Relaxed structures from a DFT study of an ordered monolayer of the phosphonic acid C12H27O3P (R-PO(OH)2 → RPO3H* + ½ H2, R = dodecyl) on bare Ir(111)

They can include metastable forms, forms that only their symmetry keeps from distorting, and reference structures, such as a clean host or a free molecule. Many lattices were held, and may come from another functional. Learned potentials proposed many of the starting structures, and made any amorphous part.

A slab (12 C, 26 H, 12 Ir, 3 O and 1 P atoms), relaxed in rev-vdW-DF2 with the first 6 atoms held:
54
Lattice="-4.0664 -2.3477 0 0 -4.6954 0 0 0 42" pbc="T T F"
Ir -2.711 -3.13 1
Ir 0 -3.13 1
Ir -1.355 -0.783 1
Ir -1.355 -3.913 3.213
Ir -2.711 -1.565 3.213
Ir 0 -1.565 3.213
Ir -2.707 -4.696 5.42
Ir -1.35 -2.362 5.447
Ir -4.056 -2.35 5.438
Ir -0.005 -3.134 7.645
Ir -1.355 -0.788 7.578
Ir -2.711 -3.12 7.66
O -3.983 -5.467 9.784
O -2.843 -3.145 9.825
H -0.775 -4.488 10.234
O -1.486 -5.187 10.429
P -2.948 -4.537 10.441
C -3.461 -4.487 12.169
H -0.391 -1.668 12.163
H -3.613 -5.548 12.448
H -2.37 -2.757 12.913
H -1.541 -4.3 13.167
C -2.536 -3.816 13.185
C -3.138 -3.921 14.587
H -0.057 -1.066 14.595
H -3.355 -4.988 14.796
H -2.102 -2.282 15.57
H -1.28 -3.844 15.701
C -2.279 -3.366 15.722
C -2.929 -3.603 17.085
H -3.936 -3.14 17.095
H -3.102 -4.691 17.212
H -1.987 -1.99 18.191
H -1.111 -3.525 18.265
C -2.128 -3.086 18.28
C -2.803 -3.411 19.613
H -3.827 -2.986 19.617
H -2.937 -4.509 19.69
H -1.014 -3.318 20.832
C -2.045 -2.91 20.841
H -1.934 -1.809 20.785
H -2.843 -4.39 22.202
C -2.729 -3.288 22.155
H -3.76 -2.88 22.161
H -0.96 -3.226 23.403
C -1.986 -2.807 23.401
H -1.861 -1.706 23.355
H -2.834 -4.28 24.734
C -2.692 -3.183 24.704
H -3.711 -2.75 24.701
H -0.94 -3.191 26.005
C -1.94 -2.727 25.953
H -1.795 -1.633 25.953
H -2.482 -2.993 26.873

A slab (12 C, 26 H, 12 Ir, 3 O and 1 P atoms), relaxed in rev-vdW-DF2 with the first 6 atoms held:
54
Lattice="-4.0664 -2.3477 0 0 -4.6954 0 0 0 42" pbc="T T F"
Ir -2.711 -3.13 1
Ir 0 -3.13 1
Ir -1.355 -0.783 1
Ir -1.355 -3.913 3.213
Ir -2.711 -1.565 3.213
Ir 0 -1.565 3.213
Ir -2.698 -4.693 5.445
Ir -4.063 -2.351 5.419
Ir -1.357 -2.346 5.437
Ir -4.059 -5.477 7.583
Ir -2.7 -3.138 7.644
Ir -1.362 -0.793 7.642
O -2.761 -3.068 9.833
O -1.284 -0.869 9.778
H -1.126 -3.073 10.19
O -0.155 -3.351 10.3
P -0.036 -0.253 10.403
C -0.083 -0.613 12.166
H -0.048 -1.71 12.278
H -1.085 -4.978 12.493
H -2.965 -5.917 12.67
H -2.097 -2.751 12.849
C -3.078 -2.268 13.009
C -3.457 -2.281 14.487
H -0.389 -4.159 14.588
H -3.585 -3.327 14.829
H -2.305 -5.23 15.029
H -1.507 -2.064 15.419
C -2.49 -1.555 15.416
C -3.038 -6.159 16.837
H -4.027 -5.66 16.804
H -3.233 -2.484 17.22
H -1.932 -4.398 17.437
C -2.142 -5.415 17.822
H -1.16 -1.227 17.887
H -3.75 -4.821 19.135
C -2.763 -5.319 19.212
H -2.974 -6.34 19.586
H -1.694 -3.554 19.872
C -1.909 -4.578 20.237
H -0.926 -5.079 20.328
H -3.558 -4.003 21.507
C -2.576 -4.506 21.608
H -2.804 -5.533 21.955
H -1.541 -2.751 22.345
C -1.755 -3.786 22.675
H -0.769 -4.28 22.777
H -3.423 -3.235 23.929
C -2.453 -3.756 24.035
H -2.701 -4.791 24.335
H -1.37 -2.05 24.858
C -1.626 -3.087 25.131
H -0.68 -3.628 25.298
H -2.168 -3.058 26.089

A slab (12 C, 26 H, 12 Ir, 3 O and 1 P atoms), relaxed in rev-vdW-DF2 with the first 6 atoms held:
54
Lattice="-4.0664 -2.3477 0 0 -4.6954 0 0 0 42" pbc="T T F"
Ir -2.711 -3.13 1
Ir 0 -3.13 1
Ir -1.355 -0.783 1
Ir -1.355 -3.913 3.213
Ir -2.711 -1.565 3.213
Ir 0 -1.565 3.213
Ir -2.708 -4.698 5.421
Ir -4.062 -2.362 5.448
Ir -1.358 -2.347 5.437
Ir -4.061 -5.483 7.579
Ir -1.344 -0.786 7.642
Ir -2.703 -3.12 7.66
O -1.427 -5.468 9.783
O -2.569 -3.147 9.824
H -0.573 -2.142 10.225
O -3.928 -5.194 10.407
P -2.467 -4.541 10.436
C -1.972 -4.5 12.169
H -0.968 -4.042 12.177
H -1.839 -5.563 12.447
H -3.063 -2.762 12.896
H -3.897 -4.302 13.152
C -2.902 -3.82 13.174
C -2.311 -3.92 14.582
H -1.318 -3.428 14.593
H -2.113 -4.988 14.802
H -3.333 -2.257 15.541
C -3.172 -3.341 15.704
H -0.111 -1.458 15.678
C -2.539 -3.576 17.076
H -1.531 -3.113 17.097
H -2.368 -4.663 17.207
H -3.489 -6.657 18.173
H -0.305 -1.146 18.231
C -3.353 -3.058 18.261
C -2.696 -3.39 19.601
H -1.672 -2.966 19.622
H -2.564 -4.489 19.675
H -3.58 -6.49 20.771
C -3.47 -2.896 20.823
H -0.434 -0.956 20.799
C -2.8 -3.281 22.142
H -2.681 -4.382 22.181
H -1.771 -2.869 22.162
H -3.673 -6.406 23.352
C -3.555 -2.812 23.384
H -0.517 -0.877 23.371
H -2.731 -4.307 24.708
C -2.863 -3.209 24.689
H -1.841 -2.784 24.698
C -3.62 -2.758 25.938
H -3.743 -6.358 25.954
H -0.562 -0.855 25.974
H -3.091 -3.049 26.859

A slab (24 C, 52 H, 28 Ir, 6 O and 2 P atoms), relaxed in rev-vdW-DF2 with the first 14 atoms held:
112
Lattice="-9.4882 -2.3477 0 0 -4.6954 0 0 0 42" pbc="T T F"
Ir -6.777 -5.478 1
Ir -4.066 -5.478 1
Ir -8.133 -3.13 1
Ir -5.422 -3.13 1
Ir -2.711 -3.13 1
Ir 0 -3.13 1
Ir -1.355 -0.783 1
Ir -8.133 -6.261 3.213
Ir -6.777 -3.913 3.213
Ir -4.066 -3.913 3.213
Ir -1.355 -3.913 3.213
Ir -5.422 -1.565 3.213
Ir -2.711 -1.565 3.213
Ir 0 -1.565 3.213
Ir -8.125 -4.698 5.406
Ir -2.714 -4.694 5.428
Ir -6.77 -2.349 5.432
Ir -4.073 -2.348 5.448
Ir -1.369 -2.34 5.437
Ir -0.004 -0.002 5.406
Ir -5.429 -4.692 5.471
Ir -9.468 -5.475 7.567
Ir -4.078 -5.468 7.606
Ir -8.15 -3.135 7.588
Ir -2.699 -3.118 7.619
Ir -1.312 -0.787 7.633
Ir -6.801 -5.478 7.671
Ir -5.428 -3.128 7.681
O -2.698 -3.185 9.756
O -1.209 -0.629 9.779
O -6.977 -5.622 9.911
O -5.416 -2.994 9.876
O -3.734 -5.485 10.144
H -3.503 -1.781 10.115
P -2.414 -4.58 10.338
H -7.634 -4.224 10.291
O -7.905 -3.248 10.418
P -6.623 -2.301 10.512
H -0.991 -2.509 11.664
C -2.177 -4.288 12.087
H -0.045 -3.925 12.118
H -5.222 -4.995 12.296
C -6.417 -2.105 12.312
H -3.109 -3.814 12.445
C -0.973 -3.375 12.353
H -7.381 -6.369 12.643
H -4.299 -1.763 12.619
H -2.079 -0.556 12.614
H -6.386 -3.128 12.731
C -5.257 -5.954 12.844
H -9.331 -3.432 13.501
C -0.984 -2.903 13.803
H -8.363 -4.814 14.01
H -1.949 -2.396 14.008
C -9.333 -4.309 14.177
H -4.188 -3.884 14.331
C -5.365 -5.696 14.355
H -0.969 -3.779 14.48
H -6.332 -5.201 14.569
H -3.261 -5.332 14.729
C -4.231 -4.829 14.908
H -5.397 -1.965 14.898
H -8.285 -6.728 15.44
C -9.436 -3.858 15.632
H -0.922 -1.007 15.786
H -7.338 -3.436 15.938
C -8.313 -2.932 16.085
H -9.46 -4.75 16.288
H -3.172 -2.672 16.253
C -4.348 -4.485 16.394
H -5.316 -3.981 16.581
H -2.241 -4.096 16.722
C -3.21 -3.583 16.883
H -4.372 -5.413 16.996
H -7.29 -5.39 17.404
C -8.457 -2.514 17.547
H -9.433 -6.702 17.685
H -6.364 -2.112 17.902
C -7.337 -6.296 18.038
H -8.501 -3.418 18.184
H -2.15 -1.361 18.18
C -3.326 -3.173 18.352
H -4.294 -2.66 18.514
H -1.221 -2.777 18.677
C -2.191 -2.262 18.824
H -3.36 -4.079 18.988
H -6.307 -4.086 19.379
C -7.498 -5.89 19.502
H -8.47 -5.374 19.63
H -5.406 -5.513 19.894
C -6.376 -4.991 20.014
H -1.137 -4.728 20.14
H -7.559 -2.104 20.131
C -2.324 -1.84 20.287
H -3.292 -1.321 20.43
H -0.225 -1.454 20.649
C -1.194 -0.935 20.779
H -2.374 -2.742 20.926
H -5.312 -2.78 21.358
C -6.551 -4.573 21.474
H -7.516 -4.045 21.582
H -4.453 -4.22 21.941
C -5.415 -3.685 21.979
H -6.63 -5.476 22.108
H -0.09 -3.433 22.115
C -1.351 -0.515 22.242
H -2.309 -4.672 22.362
C -0.205 -4.332 22.743
H -8.734 -2.527 22.716
H -1.432 -1.418 22.873
H -5.577 -3.364 23.02
H -0.37 -4 23.78

A slab (24 C, 52 H, 28 Ir, 6 O and 2 P atoms), relaxed in rev-vdW-DF2 with the first 14 atoms held:
112
Lattice="-9.4882 -2.3477 0 0 -4.6954 0 0 0 42" pbc="T T F"
Ir -6.777 -5.478 1
Ir -4.066 -5.478 1
Ir -8.133 -3.13 1
Ir -5.422 -3.13 1
Ir -2.711 -3.13 1
Ir 0 -3.13 1
Ir -1.355 -0.783 1
Ir -8.133 -6.261 3.213
Ir -6.777 -3.913 3.213
Ir -4.066 -3.913 3.213
Ir -1.355 -3.913 3.213
Ir -5.422 -1.565 3.213
Ir -2.711 -1.565 3.213
Ir 0 -1.565 3.213
Ir -9.477 -7.034 5.431
Ir -8.13 -4.689 5.434
Ir -2.719 -4.701 5.406
Ir -4.072 -2.352 5.425
Ir -1.348 -2.351 5.411
Ir -5.416 -4.696 5.462
Ir -6.774 -2.346 5.458
Ir -6.767 -5.478 7.618
Ir -8.149 -3.107 7.617
Ir -2.697 -3.14 7.588
Ir -0.043 -3.133 7.631
Ir -1.386 -0.781 7.57
Ir -4.042 -5.487 7.667
Ir -5.412 -3.125 7.665
O -8.273 -3.088 9.711
O -9.484 -5.397 9.757
O -5.412 -3.11 9.915
O -3.926 -1.004 9.995
O -6.929 -5.211 10.058
H -6.208 -4.481 10.096
P -8.374 -4.501 10.289
H -3.172 -4.285 10.341
O -2.926 -3.311 10.489
P -4.225 -2.389 10.581
H -0.378 -0.197 11.677
C -8.62 -4.286 12.049
H -1.279 -1.667 12.065
C -0.377 -1.087 12.333
H -5.613 -5.092 12.389
H -7.716 -3.783 12.436
C -4.467 -2.232 12.377
H -8.681 -5.275 12.534
H -6.589 -1.844 12.602
H -3.504 -1.825 12.741
H -4.523 -3.262 12.776
C -5.629 -6.075 12.893
H -1.554 -3.546 13.508
C -0.407 -0.664 13.798
H -2.527 -4.942 13.974
H -8.942 -2.501 14.041
C -1.561 -4.435 14.168
C -5.569 -5.866 14.414
H -6.73 -4.043 14.387
H -0.431 -1.56 14.448
H -4.6 -5.399 14.674
H -7.677 -5.483 14.757
H -5.574 -2.151 14.928
C -6.704 -4.992 14.955
H -2.643 -2.186 15.442
C -1.489 -4.009 15.632
H -0.519 -3.505 15.811
H -3.593 -3.597 15.916
C -2.621 -3.092 16.079
H -1.474 -4.911 16.275
H -7.777 -2.849 16.306
C -6.603 -4.662 16.446
H -5.635 -4.162 16.646
H -8.71 -4.274 16.764
C -7.742 -3.762 16.932
H -6.585 -5.596 17.04
H -3.673 -5.571 17.402
C -2.496 -2.686 17.546
H -1.525 -2.174 17.698
H -4.594 -2.3 17.889
C -3.625 -1.784 18.034
H -8.82 -6.249 18.236
H -2.453 -3.595 18.176
C -7.634 -3.36 18.404
H -6.669 -2.842 18.572
H -0.252 -0.63 18.726
C -8.775 -2.456 18.876
H -7.598 -4.268 19.035
H -4.674 -4.279 19.371
C -3.474 -1.381 19.499
H -2.507 -0.858 19.633
H -5.571 -5.711 19.878
C -4.605 -5.184 20.006
H -3.41 -2.29 20.127
H -0.363 -2.589 20.191
C -8.649 -6.733 20.342
H -7.686 -6.206 20.489
H -1.264 -4.019 20.696
C -0.299 -3.491 20.83
H -8.594 -2.941 20.979
H -5.69 -2.982 21.344
C -4.442 -4.767 21.468
H -3.481 -4.233 21.583
H -6.545 -4.428 21.918
C -5.586 -3.887 21.964
H -4.362 -5.67 22.101
H -1.421 -1.297 22.155
C -0.153 -3.068 22.293
H -8.687 -4.872 22.419
H -2.263 -2.742 22.752
C -1.307 -2.195 22.785
H -0.072 -3.97 22.927
H -5.435 -3.566 23.007
H -1.151 -1.861 23.822

A slab (24 C, 52 H, 28 Ir, 6 O and 2 P atoms), relaxed in rev-vdW-DF2 with the first 14 atoms held:
112
Lattice="-9.4882 -2.3477 0 0 -4.6954 0 0 0 42" pbc="T T F"
Ir -6.777 -5.478 1
Ir -4.066 -5.478 1
Ir -8.133 -3.13 1
Ir -5.422 -3.13 1
Ir -2.711 -3.13 1
Ir 0 -3.13 1
Ir -1.355 -0.783 1
Ir -8.133 -6.261 3.213
Ir -6.777 -3.913 3.213
Ir -4.066 -3.913 3.213
Ir -1.355 -3.913 3.213
Ir -5.422 -1.565 3.213
Ir -2.711 -1.565 3.213
Ir 0 -1.565 3.213
Ir -8.123 -4.694 5.416
Ir -2.723 -4.693 5.433
Ir -9.474 -2.351 5.409
Ir -1.364 -2.35 5.401
Ir -4.071 -2.343 5.447
Ir -5.415 -4.689 5.465
Ir -6.769 -2.357 5.465
Ir -6.797 -5.47 7.608
Ir -4.052 -5.462 7.639
Ir -2.664 -3.142 7.621
Ir -0.008 -3.135 7.582
Ir -1.332 -0.781 7.566
Ir -8.157 -3.137 7.671
Ir -5.44 -3.129 7.68
O -3.942 -5.522 9.747
O -8.231 -3.127 9.824
O -5.249 -3.052 9.84
O -2.696 -3.07 9.83
H -7.721 -6.425 10.232
H -1.718 -2.801 10.178
P -4.021 -2.258 10.289
O -7.38 -5.465 10.373
O -0.399 -2.641 10.62
P -8.503 -4.38 10.696
H -5.055 -5.022 12.109
C -3.863 -2.139 12.081
H -2.84 -1.743 12.235
H -9.461 -6.776 12.302
C -8.174 -3.838 12.384
H -7.198 -3.321 12.365
H -3.879 -3.157 12.508
C -4.891 -1.213 12.748
H -5.87 -1.721 12.804
H -8.044 -4.745 13
C -9.272 -2.943 12.967
H -0.731 -1.164 13.001
C -4.441 -5.478 14.147
H -3.472 -4.945 14.062
H -5.663 -3.694 14.227
H -7.951 -6.605 14.331
H -0.695 -3.053 14.368
C -8.911 -2.462 14.372
H -4.237 -1.677 14.769
C -5.449 -4.577 14.86
H -6.414 -5.11 14.963
C -0.485 -3.924 15.019
H -8.719 -3.337 15.022
H -1.438 -4.485 15.092
H -4.028 -3.557 16.131
C -4.985 -4.104 16.238
H -8.603 -5.236 16.33
H -6.241 -2.34 16.295
C -0.071 -3.444 16.409
H -1.341 -1.688 16.458
H -4.762 -4.981 16.876
C -6.005 -3.208 16.941
H -9.339 -6.669 17.048
H -6.959 -3.76 17.057
C -1.107 -2.561 17.1
H -2.056 -3.121 17.208
H -4.593 -2.148 18.189
C -5.54 -2.711 18.309
H -6.815 -5.656 18.379
H -9.189 -3.86 18.365
C -0.648 -2.078 18.475
H -1.938 -5.034 18.569
H -5.294 -3.579 18.952
C -6.565 -1.828 19.02
H -0.399 -2.953 19.105
H -7.512 -2.392 19.142
C -1.674 -1.21 19.201
H -2.612 -1.785 19.331
H -5.156 -5.45 20.259
C -6.091 -6.03 20.386
H -0.25 -0.145 20.43
H -7.391 -4.301 20.493
C -1.185 -0.725 20.564
H -2.499 -3.702 20.696
H -5.822 -2.206 21.016
C -7.12 -5.172 21.121
H -8.056 -5.751 21.249
H -0.907 -1.599 21.183
C -2.206 -4.571 21.319
H -3.131 -5.159 21.471
H -5.713 -4.09 22.35
C -6.636 -4.685 22.487
H -0.781 -3.473 22.511
H -7.989 -2.977 22.643
C -1.694 -4.075 22.672
H -3.068 -2.388 22.844
H -6.346 -5.557 23.102
C -7.681 -3.856 23.233
H -1.38 -4.942 23.282
H -8.586 -4.453 23.433
C -2.728 -3.252 23.439
H -3.617 -3.859 23.678
H -7.3 -3.495 24.201
H -2.32 -2.868 24.387

A slab (24 C, 52 H, 28 Ir, 6 O and 2 P atoms), relaxed in rev-vdW-DF2 with the first 14 atoms held:
112
Lattice="-9.4882 -2.3477 0 0 -4.6954 0 0 0 42" pbc="T T F"
Ir -6.777 -5.478 1
Ir -4.066 -5.478 1
Ir -8.133 -3.13 1
Ir -5.422 -3.13 1
Ir -2.711 -3.13 1
Ir 0 -3.13 1
Ir -1.355 -0.783 1
Ir -8.133 -6.261 3.213
Ir -6.777 -3.913 3.213
Ir -4.066 -3.913 3.213
Ir -1.355 -3.913 3.213
Ir -5.422 -1.565 3.213
Ir -2.711 -1.565 3.213
Ir 0 -1.565 3.213
Ir -8.127 -4.696 5.404
Ir -5.423 -4.696 5.445
Ir -2.71 -4.697 5.438
Ir -0.004 -4.695 5.401
Ir -1.372 -2.343 5.447
Ir -4.068 -2.356 5.452
Ir -6.761 -2.342 5.452
Ir -9.468 -5.472 7.567
Ir -4.067 -5.482 7.589
Ir -8.149 -3.124 7.575
Ir -1.325 -0.785 7.639
Ir -6.806 -5.473 7.669
Ir -5.424 -3.129 7.673
Ir -2.709 -3.128 7.668
O -1.052 -0.597 9.732
O -5.402 -3.271 9.797
O -2.628 -3.221 9.842
O -6.973 -5.346 9.861
H -7.561 -2.1 10.381
H -3.149 -1.759 10.442
P -2.122 -4.522 10.507
P -6.533 -4.015 10.517
O -7.794 -3.049 10.653
O -3.341 -5.516 10.783
H -0.533 -3.381 11.744
H -5.024 -4.98 11.967
C -1.379 -4.013 12.073
C -5.945 -4.412 12.171
H -7.416 -5.988 12.539
H -0.939 -4.912 12.541
H -3.059 -2.68 12.501
H -5.643 -3.457 12.638
C -6.872 -5.209 13.102
C -2.29 -3.248 13.053
H -8.598 -3.895 13.248
H -3.569 -4.91 13.625
H -1.679 -2.485 13.57
H -6.226 -5.758 13.815
C -7.854 -4.367 13.918
C -2.966 -4.121 14.111
H -7.303 -3.534 14.398
H -9.17 -5.981 14.532
H -4.596 -2.74 14.454
H -2.191 -4.649 14.7
C -8.553 -5.191 15.002
C -3.844 -3.294 15.051
H -0.704 -1.476 15.376
H -3.224 -2.517 15.54
H -7.783 -5.726 15.594
H -5.178 -4.897 15.636
C -9.412 -4.359 15.952
C -4.561 -4.116 16.12
H -8.787 -3.57 16.414
H -6.195 -2.732 16.437
H -1.213 -3.631 16.592
H -3.81 -4.661 16.728
C -5.44 -3.272 17.043
C -0.589 -2.84 17.052
H -2.219 -1.466 17.424
H -4.822 -2.488 17.523
H -9.296 -5.72 17.63
H -6.767 -4.875 17.644
C -1.445 -2.007 18.006
C -6.147 -4.091 18.122
H -7.791 -2.724 18.465
H -0.819 -1.223 18.474
H -2.74 -3.628 18.629
H -5.388 -4.633 18.722
C -7.017 -3.252 19.058
C -2.125 -2.835 19.097
H -3.78 -1.486 19.438
H -6.399 -2.459 19.522
H -8.308 -4.872 19.69
H -1.352 -3.363 19.689
C -2.999 -2 20.033
C -7.692 -4.077 20.154
H -9.347 -2.729 20.52
H -2.388 -1.195 20.485
H -6.914 -4.604 20.74
H -4.25 -3.642 20.688
C -8.561 -3.251 21.102
C -3.665 -2.816 21.14
H -5.36 -1.508 21.42
H -7.948 -2.454 21.565
H -0.334 -2.542 21.731
H -2.884 -3.301 21.759
C -4.577 -1.983 22.042
C -9.219 -4.089 22.199
H -3.994 -1.153 22.482
H -1.42 -0.415 22.587
H -5.834 -3.626 22.744
H -8.432 -4.605 22.781
C -0.609 -0.919 23.141
C -5.233 -2.798 23.156
H -0.022 -0.136 23.65
H -4.473 -3.24 23.822
H -5.898 -2.176 23.776
H -1.075 -1.548 23.916

A slab (12 C, 26 H, 16 Ir, 3 O and 1 P atoms), relaxed in rev-vdW-DF2 with the first 8 atoms held:
58
Lattice="-5.4218 0 0 0 -4.6954 0 0 0 42" pbc="T T F"
Ir -2.711 -3.13 1
Ir 0 -3.13 1
Ir -4.066 -0.783 1
Ir -1.355 -0.783 1
Ir -4.066 -3.913 3.213
Ir -1.355 -3.913 3.213
Ir -2.711 -1.565 3.213
Ir 0 -1.565 3.213
Ir -4.072 -2.347 5.415
Ir -1.348 -2.341 5.437
Ir -2.704 0 5.419
Ir -0.011 -4.684 5.456
Ir -2.722 -3.136 7.585
Ir -4.049 -0.778 7.581
Ir -5.395 -3.127 7.655
Ir -1.368 -0.778 7.659
O -5.248 -2.926 9.782
O -1.444 -0.886 9.839
H -1.996 -4.147 10.383
P -0.979 -2.211 10.492
O -2.229 -3.19 10.629
H -4.803 -0.002 11.575
H -3.787 -1.402 11.913
C -0.479 -1.792 12.167
C -4.684 -0.86 12.263
H -1.366 -1.322 12.629
H -0.307 -2.735 12.714
H -3.407 -3.253 13.238
H -2.382 -4.622 13.644
C -4.503 -0.371 13.703
C -3.326 -4.117 13.923
H -0.013 -4.56 14.025
H -4.399 -1.243 14.378
H -2.066 -1.854 14.968
C -3.23 -3.636 15.372
H -1.099 -3.263 15.412
H -4.164 -3.104 15.639
C -2.037 -2.724 15.652
H -3.186 -4.513 16.048
H -0.739 -0.495 16.713
C -1.981 -2.231 17.097
H -5.264 -1.936 17.204
H -2.904 -1.663 17.323
C -0.764 -1.358 17.407
H -1.99 -3.101 17.782
H -4.854 -3.859 18.488
C -0.739 -0.853 18.85
H -4.017 -0.625 19.019
H -1.649 -0.254 19.041
C -4.927 -0.018 19.19
H -0.797 -1.717 19.54
H -3.533 -2.547 20.251
C -4.92 -4.19 20.628
H -0.397 -3.568 20.792
H -2.765 -4.014 20.899
C -3.666 -3.382 20.96
H -5.008 -0.348 21.325
H -3.707 -2.958 21.975

A slab (12 C, 26 H, 16 Ir, 3 O and 1 P atoms), relaxed in rev-vdW-DF2 with the first 8 atoms held:
58
Lattice="-5.4218 0 0 0 -4.6954 0 0 0 42" pbc="T T F"
Ir -2.711 -3.13 1
Ir 0 -3.13 1
Ir -4.066 -0.783 1
Ir -1.355 -0.783 1
Ir -4.066 -3.913 3.213
Ir -1.355 -3.913 3.213
Ir -2.711 -1.565 3.213
Ir 0 -1.565 3.213
Ir -4.061 -2.35 5.415
Ir -1.362 -2.343 5.438
Ir -0.005 -0.001 5.417
Ir -2.699 -4.69 5.456
Ir -5.415 -3.141 7.578
Ir -4.087 -0.783 7.586
Ir -2.735 -3.128 7.658
Ir -1.339 -0.785 7.657
O -2.811 -3.016 9.838
O -1.194 -0.977 9.788
H -3.367 -4.453 10.383
P -2.349 -1.693 10.496
O -3.6 -0.714 10.631
H -0.769 -3.912 11.611
H -5.172 -2.514 11.949
C -1.864 -2.112 12.177
C -0.654 -3.049 12.292
H -2.759 -2.573 12.633
H -1.693 -1.166 12.721
H -4.804 -0.646 13.291
H -3.788 -3.968 13.713
C -0.489 -3.528 13.738
C -4.736 -4.476 13.977
H -1.424 -4.034 14.053
H -0.394 -2.653 14.409
H -3.496 -2.049 15.045
C -4.662 -0.261 15.428
H -2.532 -0.641 15.5
C -3.474 -1.177 15.727
H -0.179 -0.79 15.683
H -4.624 -4.08 16.104
H -2.204 -3.409 16.81
C -3.442 -1.666 17.175
H -1.306 -1.975 17.317
H -4.372 -2.226 17.39
C -2.236 -2.546 17.504
H -3.454 -0.793 17.857
H -0.936 -0.057 18.614
C -2.237 -3.051 18.948
H -3.155 -3.645 19.124
H -0.098 -3.292 19.148
C -1.014 -3.893 19.309
H -2.302 -2.187 19.637
H -5.055 -1.354 20.415
C -1.031 -4.406 20.75
H -1.932 -0.333 20.902
H -4.302 -4.575 21.064
C -5.204 -0.512 21.113
H -1.136 -3.548 21.44
H -5.266 -0.926 22.131

A slab (12 C, 26 H, 16 Ir, 3 O and 1 P atoms), relaxed in rev-vdW-DF2 with the first 8 atoms held:
58
Lattice="-5.4218 0 0 0 -4.6954 0 0 0 42" pbc="T T F"
Ir -2.711 -3.13 1
Ir 0 -3.13 1
Ir -4.066 -0.783 1
Ir -1.355 -0.783 1
Ir -4.066 -3.913 3.213
Ir -1.355 -3.913 3.213
Ir -2.711 -1.565 3.213
Ir 0 -1.565 3.213
Ir -2.703 -4.691 5.438
Ir -4.06 -2.349 5.418
Ir -0.004 -0.001 5.414
Ir -1.366 -2.342 5.455
Ir -5.403 -3.127 7.586
Ir -4.073 -0.792 7.578
Ir -1.336 -0.776 7.646
Ir -2.733 -3.133 7.661
O -2.871 -3.338 9.822
O -1.231 -0.66 9.804
H -0.694 -2.079 10.291
P -1.673 -4.029 10.474
O -0.428 -3.035 10.524
C -1.998 -4.499 12.189
H -0.101 -0.863 12.162
H -2.731 -0.631 12.153
H -2.476 -3.654 12.716
C -0.683 -0.238 12.864
H -0.064 -4.037 13.05
H -4.399 -2.056 13.895
H -1.499 -1.91 13.975
C -0.854 -1.029 14.16
C -4.92 -1.493 14.697
H -4.285 -0.609 14.902
H -1.379 -0.42 14.922
H -3.105 -3.367 15.61
H -0.205 -3.251 15.744
C -4.993 -2.366 15.948
C -3.616 -2.822 16.43
H -2.986 -1.935 16.637
H -0.083 -1.811 16.76
H -1.768 -0.009 17.346
H -4.29 -4.602 17.463
C -3.666 -3.712 17.672
C -2.286 -4.157 18.158
H -1.663 -3.264 18.362
H -4.183 -3.17 18.488
H -0.44 -1.336 19.119
H -2.958 -1.235 19.201
C -2.342 -0.339 19.408
C -0.966 -0.772 19.916
H -0.346 -4.571 20.108
H -2.87 -4.487 20.213
H -4.519 -2.613 20.921
H -1.645 -2.523 20.987
C -1.028 -1.626 21.183
C -5.071 -2.045 21.69
H -4.459 -1.164 21.946
H -1.558 -1.062 21.973
H -5.142 -2.678 22.588

A slab (12 C, 26 H, 16 Ir, 3 O and 1 P atoms), relaxed in rev-vdW-DF2 with the first 8 atoms held:
58
Lattice="2.7109 4.6954 0 -2.7109 4.6954 0 0 0 42" pbc="T T F"
Ir 0 1.565 1
Ir -1.355 3.913 1
Ir 1.355 3.913 1
Ir 0 6.261 1
Ir 0 3.13 3.213
Ir -1.355 5.478 3.213
Ir 1.356 5.478 3.213
Ir 0 7.826 3.213
Ir 1.347 2.341 5.429
Ir -2.704 4.698 5.436
Ir -0.008 4.692 5.426
Ir -1.348 2.352 5.451
Ir 1.354 3.91 7.586
Ir 0.007 6.264 7.596
Ir 0.007 1.57 7.68
Ir -1.341 3.917 7.671
O 0.049 1.514 9.804
O -1.304 4.007 9.778
H 1.282 3.667 10.202
P -2.31 4.897 10.532
O 1.802 4.067 10.947
H -0.849 6.103 11.888
C -1.599 5.324 12.123
H -0.304 3.595 12.156
H 0.325 1.112 12.73
C -0.934 4.156 12.864
H -1.704 3.455 13.237
H 0.592 5.465 13.643
H 1.453 3.137 13.869
C -0.068 4.658 14.022
C 0.805 3.574 14.652
H -0.706 5.125 14.797
H 0.168 2.746 15.025
H 2.28 4.954 15.424
H 0.556 7.345 15.616
C 1.672 4.103 15.795
C -0.108 7.75 16.404
H 1.022 4.522 16.587
H -0.708 6.891 16.765
H -1.385 4.468 17.199
H -0.336 2.189 17.374
C -1.972 3.597 17.556
C -1.022 2.563 18.159
H 0.072 8.685 18.348
H 1.105 6.377 18.493
H 0.364 3.995 19.002
H -1.25 6.432 19.147
C -0.206 3.104 19.333
C 0.76 2.083 19.931
H -0.895 3.464 20.122
H 0.195 1.184 20.248
H -0.608 8.227 20.808
H 0.55 5.969 20.929
C -1.155 7.317 21.121
C -0.174 6.296 21.694
H 0.853 2.948 21.91
H -0.703 5.395 22.049
H 0.396 6.706 22.542
